Relaxed structures: Fm-3m TbN(100) on I-42d AgAlTe2(110)

9 cells of TbN(100) on 2 of AgAlTe2(110), with [01-3] along [1-11]; the film is strained by +2.8% and −3.6% in the plane and +0.4% along its normal. The learned potential PET-MAD placed the film on the substrate, for up to three pairs of terminations. DFT then relaxed up to 6 Å on each side of the interface, with the rest of the substrate held and the rest of the film rigid, and the same atoms of each slab alone.

The interface (18 Ag, 18 Al, 81 N, 81 Tb and 36 Te atoms), relaxed in r2SCAN+rVV10:
234
Lattice="7.5008 0 0 3.2092 14.3747 0 0 0 56" pbc="T T F"
Te 7.702 2.845 7.58
Te 5.556 10.032 7.58
Te 2.62 6.29 8.227
Te 7.975 13.478 8.227
Ag 7.16 0.499 8.848
Al 2.142 3.804 8.841
Ag 5.014 7.686 8.848
Al 7.497 10.992 8.841
Ag 6.844 3.458 10.129
Ag 4.699 10.646 10.129
Te 3.977 2.705 10.317
Te 9.332 9.892 10.317
Al 3.734 0.082 10.405
Al 9.089 7.269 10.405
Te 6.652 6.293 10.552
Te 4.506 13.481 10.552
Te 2.865 6.362 12.541
Te 8.22 13.549 12.541
Al 0 0 12.632
Ag 2.677 3.594 12.632
Al 5.355 7.187 12.632
Ag 8.033 10.781 12.632
Te 7.579 2.622 12.722
Te 5.434 9.81 12.722
Te 6.507 6.216 14.781
Te 4.361 13.403 14.781
Ag 3.75 0 14.872
Al 6.428 3.594 14.872
Ag 1.605 7.187 14.872
Al 4.282 10.781 14.872
Te 3.938 2.768 14.963
Te 9.293 9.956 14.963
Te 7.688 2.768 17.022
Te 5.542 9.956 17.022
Ag 0 0 17.113
Al 2.677 3.594 17.113
Ag 5.355 7.187 17.113
Al 8.033 10.781 17.113
Te 2.756 6.216 17.204
Te 8.111 13.403 17.204
Te 3.829 2.622 19.263
Te 9.184 9.81 19.263
Al 3.75 0 19.354
Ag 6.428 3.594 19.354
Te 6.615 6.362 19.445
Al 1.605 7.187 19.354
Ag 4.282 10.781 19.354
Te 4.469 13.549 19.445
Te 8.319 13.365 21.344
Te 2.93 6.35 21.437
Te 7.598 2.629 21.635
Al 5.397 7.262 21.576
Al 3.232 14.367 21.632
Ag 2.744 3.534 21.705
Te 5.557 9.88 21.664
Ag 8.289 10.541 21.924
Ag 6.741 14.123 23.385
Al 6.311 3.582 23.719
Te 6.471 6.234 23.741
Al 4.392 10.797 23.837
Te 4.182 13.431 23.911
Te 3.962 2.515 23.999
Ag 1.832 6.776 23.972
Te 9.538 9.678 24.276
Al 2.206 4.299 24.709
Ag 4.777 7.587 25.51
Te 8.057 13.44 25.733
Te 7.729 2.871 25.781
Te 5.841 10.105 25.884
Al 8.521 11.011 26.47
Te 2.768 6.08 26.634
Ag 10.552 14.313 26.584
N 8.933 10.804 28.258
Tb 6.614 2.197 28.843
Tb 2.201 8.48 28.833
Tb 3.839 11.711 28.783
Tb 8.21 13.415 28.777
Tb 2.106 0.57 28.866
Tb 3.637 3.691 28.885
Tb 8.111 5.281 28.857
Tb 5.206 6.915 28.897
Tb 6.651 10.025 28.903
N 10.571 14.1 28.872
N 4.369 1.348 28.983
N 1.406 2.921 29.013
N 5.901 4.525 29
N 2.937 6.135 29.045
N 7.419 7.71 28.996
N 4.424 9.278 29.028
N 5.983 12.517 29.003
N 3.703 11.705 31.205
N 2.082 0.524 31.27
Tb 4.353 1.339 31.307
N 6.609 2.115 31.279
Tb 1.361 2.918 31.308
N 3.633 3.727 31.288
Tb 5.893 4.521 31.314
N 8.158 5.32 31.292
Tb 2.914 6.091 31.319
N 5.171 6.913 31.302
Tb 7.448 7.703 31.304
N 2.176 8.567 31.252
Tb 4.438 9.307 31.304
N 6.748 10.125 31.271
Tb 6.015 12.516 31.28
N 8.288 13.266 31.261
Tb 10.525 14.097 31.252
Tb 8.98 10.924 31.373
Tb 2.082 0.528 33.762
N 4.344 1.326 33.762
Tb 6.606 2.125 33.762
N 1.367 2.923 33.762
Tb 3.628 3.722 33.762
N 5.89 4.521 33.762
Tb 8.152 5.319 33.762
N 2.913 6.118 33.762
Tb 5.175 6.916 33.762
N 7.437 7.715 33.762
Tb 2.198 8.514 33.762
N 4.46 9.312 33.762
Tb 6.722 10.111 33.762
N 8.983 10.909 33.762
Tb 3.745 11.708 33.762
N 6.006 12.507 33.762
Tb 8.268 13.305 33.762
N 10.53 14.104 33.762
N 2.082 0.528 36.229
Tb 4.344 1.326 36.229
N 6.606 2.125 36.229
Tb 1.367 2.923 36.229
N 3.628 3.722 36.229
Tb 5.89 4.521 36.229
N 8.152 5.319 36.229
Tb 2.913 6.118 36.229
N 5.175 6.916 36.229
Tb 7.437 7.715 36.229
N 2.198 8.514 36.229
Tb 4.46 9.312 36.229
N 6.722 10.111 36.229
Tb 8.983 10.909 36.229
N 3.745 11.708 36.229
Tb 6.006 12.507 36.229
N 8.268 13.305 36.229
Tb 10.53 14.104 36.229
Tb 2.082 0.528 38.696
N 4.344 1.326 38.696
Tb 6.606 2.125 38.696
N 1.367 2.923 38.696
Tb 3.628 3.722 38.696
N 5.89 4.521 38.696
Tb 8.152 5.319 38.696
N 2.913 6.118 38.696
Tb 5.175 6.916 38.696
N 7.437 7.715 38.696
Tb 2.198 8.514 38.696
N 4.46 9.312 38.696
Tb 6.722 10.111 38.696
N 8.983 10.909 38.696
Tb 3.745 11.708 38.696
N 6.006 12.507 38.696
Tb 8.268 13.305 38.696
N 10.53 14.104 38.696
N 2.082 0.528 41.163
Tb 4.344 1.326 41.163
N 6.606 2.125 41.163
Tb 1.367 2.923 41.163
N 3.628 3.722 41.163
Tb 5.89 4.521 41.163
N 8.152 5.319 41.163
Tb 2.913 6.118 41.163
N 5.175 6.916 41.163
Tb 7.437 7.715 41.163
N 2.198 8.514 41.163
Tb 4.46 9.312 41.163
N 6.722 10.111 41.163
Tb 8.983 10.909 41.163
N 3.745 11.708 41.163
Tb 6.006 12.507 41.163
N 8.268 13.305 41.163
Tb 10.53 14.104 41.163
Tb 2.082 0.528 43.63
N 4.344 1.326 43.63
Tb 6.606 2.125 43.63
N 1.367 2.923 43.63
Tb 3.628 3.722 43.63
N 5.89 4.521 43.63
Tb 8.152 5.319 43.63
N 2.913 6.118 43.63
Tb 5.175 6.916 43.63
N 7.437 7.715 43.63
Tb 2.198 8.514 43.63
N 4.46 9.312 43.63
Tb 6.722 10.111 43.63
N 8.983 10.909 43.63
Tb 3.745 11.708 43.63
N 6.006 12.507 43.63
Tb 8.268 13.305 43.63
N 10.53 14.104 43.63
N 2.08 0.529 46.092
Tb 4.345 1.327 46.076
N 6.603 2.126 46.092
Tb 1.368 2.925 46.076
N 3.626 3.724 46.092
Tb 5.892 4.522 46.076
N 8.15 5.321 46.092
Tb 2.914 6.119 46.076
N 5.173 6.918 46.092
Tb 7.438 7.716 46.076
N 2.196 8.515 46.092
Tb 4.461 9.313 46.076
N 6.72 10.112 46.092
Tb 8.985 10.911 46.076
N 3.742 11.709 46.092
Tb 6.008 12.508 46.076
N 8.266 13.307 46.092
Tb 10.531 14.105 46.076
N 4.342 1.327 48.416
N 1.365 2.924 48.416
N 5.889 4.521 48.416
N 2.912 6.118 48.416
N 7.435 7.715 48.416
N 4.458 9.313 48.416
N 8.982 10.91 48.416
N 6.005 12.507 48.416
N 10.529 14.104 48.416
Tb 2.081 0.527 48.454
Tb 6.605 2.124 48.454
Tb 3.628 3.721 48.454
Tb 8.152 5.319 48.454
Tb 5.175 6.916 48.454
Tb 2.197 8.513 48.454
Tb 6.721 10.11 48.454
Tb 3.744 11.707 48.454
Tb 8.268 13.305 48.454

The strained slab of Fm-3m TbN(100) alone (81 N and 81 Tb atoms), relaxed in r2SCAN+rVV10:
162
Lattice="7.5008 0 0 3.2092 14.3747 0 0 0 33.6" pbc="T T F"
Tb 2.109 0.54 7.009
Tb 6.633 2.138 7.008
Tb 3.656 3.735 7.008
Tb 8.179 5.332 7.008
Tb 5.202 6.93 7.008
Tb 2.225 8.527 7.009
Tb 6.749 10.124 7.009
Tb 3.772 11.721 7.009
Tb 8.296 13.319 7.008
N 4.368 1.347 7.067
N 1.391 2.945 7.067
N 5.915 4.542 7.067
N 2.938 6.139 7.067
N 7.461 7.736 7.067
N 4.484 9.333 7.067
N 9.008 10.93 7.067
N 6.03 12.528 7.067
N 10.554 14.125 7.067
N 2.108 0.544 9.379
Tb 4.371 1.34 9.405
N 6.632 2.142 9.379
Tb 1.394 2.937 9.405
N 3.655 3.739 9.379
Tb 5.918 4.534 9.405
N 8.178 5.336 9.379
Tb 2.941 6.131 9.405
N 5.201 6.933 9.379
Tb 7.465 7.728 9.405
N 2.224 8.53 9.379
Tb 4.487 9.325 9.406
N 6.748 10.127 9.379
Tb 9.011 10.923 9.405
N 3.771 11.725 9.379
Tb 6.034 12.52 9.406
N 8.294 13.322 9.379
Tb 10.558 14.117 9.406
Tb 2.109 0.543 11.868
N 4.371 1.341 11.868
Tb 6.633 2.14 11.868
N 1.394 2.938 11.868
Tb 3.655 3.737 11.868
N 5.917 4.536 11.868
Tb 8.179 5.334 11.868
N 2.94 6.133 11.868
Tb 5.202 6.932 11.868
N 7.464 7.73 11.868
Tb 2.225 8.529 11.868
N 4.487 9.327 11.868
Tb 6.749 10.126 11.868
N 9.011 10.925 11.868
Tb 3.772 11.723 11.868
N 6.033 12.522 11.868
Tb 8.295 13.32 11.868
N 10.557 14.119 11.868
N 2.109 0.543 14.335
Tb 4.371 1.341 14.335
N 6.633 2.14 14.335
Tb 1.394 2.938 14.335
N 3.655 3.737 14.335
Tb 5.917 4.536 14.335
N 8.179 5.334 14.335
Tb 2.94 6.133 14.335
N 5.202 6.932 14.335
Tb 7.464 7.73 14.335
N 2.225 8.529 14.335
Tb 4.487 9.327 14.335
N 6.749 10.126 14.335
Tb 9.011 10.925 14.335
N 3.772 11.723 14.335
Tb 6.033 12.522 14.335
N 8.295 13.32 14.335
Tb 10.557 14.119 14.335
Tb 2.109 0.543 16.802
N 4.371 1.341 16.802
Tb 6.633 2.14 16.802
N 1.394 2.938 16.802
Tb 3.655 3.737 16.802
N 5.917 4.536 16.802
Tb 8.179 5.334 16.802
N 2.94 6.133 16.802
Tb 5.202 6.932 16.802
N 7.464 7.73 16.802
Tb 2.225 8.529 16.802
N 4.487 9.327 16.802
Tb 6.749 10.126 16.802
N 9.011 10.925 16.802
Tb 3.772 11.723 16.802
N 6.033 12.522 16.802
Tb 8.295 13.32 16.802
N 10.557 14.119 16.802
N 2.109 0.543 19.269
Tb 4.371 1.341 19.269
N 6.633 2.14 19.269
Tb 1.394 2.938 19.269
N 3.655 3.737 19.269
Tb 5.917 4.536 19.269
N 8.179 5.334 19.269
Tb 2.94 6.133 19.269
N 5.202 6.932 19.269
Tb 7.464 7.73 19.269
N 2.225 8.529 19.269
Tb 4.487 9.327 19.269
N 6.749 10.126 19.269
Tb 9.011 10.925 19.269
N 3.772 11.723 19.269
Tb 6.033 12.522 19.269
N 8.295 13.32 19.269
Tb 10.557 14.119 19.269
Tb 2.109 0.543 21.735
N 4.371 1.341 21.735
Tb 6.633 2.14 21.735
N 1.394 2.938 21.735
Tb 3.655 3.737 21.735
N 5.917 4.536 21.735
Tb 8.179 5.334 21.735
N 2.94 6.133 21.735
Tb 5.202 6.932 21.735
N 7.464 7.73 21.735
Tb 2.225 8.529 21.735
N 4.487 9.327 21.735
Tb 6.749 10.126 21.735
N 9.011 10.925 21.735
Tb 3.772 11.723 21.735
N 6.033 12.522 21.735
Tb 8.295 13.32 21.735
N 10.557 14.119 21.735
N 2.107 0.544 24.197
Tb 4.372 1.343 24.181
N 6.63 2.141 24.197
Tb 1.395 2.94 24.181
N 3.653 3.739 24.197
Tb 5.919 4.537 24.181
N 8.177 5.336 24.197
Tb 2.942 6.134 24.181
N 5.2 6.933 24.197
Tb 7.465 7.731 24.181
N 2.223 8.53 24.197
Tb 4.488 9.328 24.181
N 6.747 10.127 24.197
Tb 9.012 10.926 24.181
N 3.769 11.725 24.197
Tb 6.035 12.523 24.181
N 8.293 13.322 24.197
Tb 10.558 14.12 24.181
N 4.369 1.342 26.522
N 1.392 2.939 26.522
N 5.916 4.536 26.522
N 2.939 6.133 26.522
N 7.462 7.731 26.522
N 4.485 9.328 26.522
N 9.009 10.925 26.522
N 6.032 12.522 26.522
N 10.556 14.119 26.522
Tb 2.108 0.542 26.56
Tb 6.632 2.139 26.56
Tb 3.655 3.737 26.56
Tb 8.179 5.334 26.56
Tb 5.202 6.931 26.56
Tb 2.224 8.528 26.56
Tb 6.748 10.125 26.56
Tb 3.771 11.723 26.56
Tb 8.295 13.32 26.56
